Computed properties of Fr3CsAt4 (Im-3m)

This crystal was derived from FrAt (Pm-3m; itself a constructed crystal) by replacing 25% of the Fr by Cs in an ordered pattern.

We optimised the atoms and lattice with plane-wave r2SCAN in our DFT code, keeping the symmetry. For comparison we relaxed it with the hybrid HSE06 (VASP), PBEsol (our DFT code) and r2SCAN+D3(BJ)-ATM (our DFT code).

Computing times, on virtual CPUs of a shared AMD EPYC server
Method | k-points | One run
r2SCAN (our DFT code) | 4×4×4 | 44 s on 2 CPUs
PBEsol (our DFT code) | 4×4×4 | 52 s on 1 CPU
r2SCAN+D3(BJ)-ATM (our DFT code) | 4×4×4 | 31 s on 2 CPUs
SCAN+rVV10 (VASP) | 4×4×4 | not given
r2SCANh (VASP) | 2×2×2 | not given
HSE06 (VASP) | 2×2×2 | not given
One run is the wall time to compute the 8-atom cell from scratch, at fixed geometry with those k-points, plus any analysis of its bands, orbitals and charges, which differs between methods. Semilocal runs correct the energies, forces and stresses of r2SCANh (VASP) and HSE06 (VASP) for a coarse k-mesh, and a single run's time leaves them out.

Spin-orbit coupling splits the 6p bands of At by 2 eV or more, so the gaps, masses and densities of states of a method without it are rough. The HSE06 k-mesh is coarse, which can put its gap about 0.05 eV off.

{"space_group": "Im-3m (No. 229)", "abc_angstrom": [9.555, 9.555, 9.555], "angles": [90, 90, 90], "sites": [["At", "8c", 0.25, 0.25, 0.25], ["Cs", "2a", 0, 0, 0], ["Fr", "6b", 0, 0, 0.5]]}

Property | Method and value
Band gap (eV) | r2SCAN gives 3.24, HSE06 gives 3.46, PBEsol gives 2.58, r2SCAN+D3(BJ)-ATM gives 3.31
Formation energy (eV/atom) | r2SCAN gives −1.781, HSE06 gives −1.747, PBEsol gives −1.472, r2SCAN+D3(BJ)-ATM gives −1.782
Volume per atom (Å³) | r2SCAN gives 54.53, HSE06 gives 54.96, PBEsol gives 50.61, r2SCAN+D3(BJ)-ATM gives 53.05
Mean static permittivity | PBEsol gives 8.2, r2SCAN+D3(BJ)-ATM gives 7.1
Bulk modulus (GPa) | HSE06 gives 10, PBEsol gives 12
Harmonic-mean electron mass (m_e) | r2SCAN gives 0.224, HSE06 gives 0.221, PBEsol gives 0.189, r2SCAN+D3(BJ)-ATM gives 0.219

In r2SCAN the gap is direct in this ordered cell; the valence edge is mainly At p; the conduction edge is mainly Fr s.

At 0 K, r2SCAN finds no imaginary vibration at the zone centre.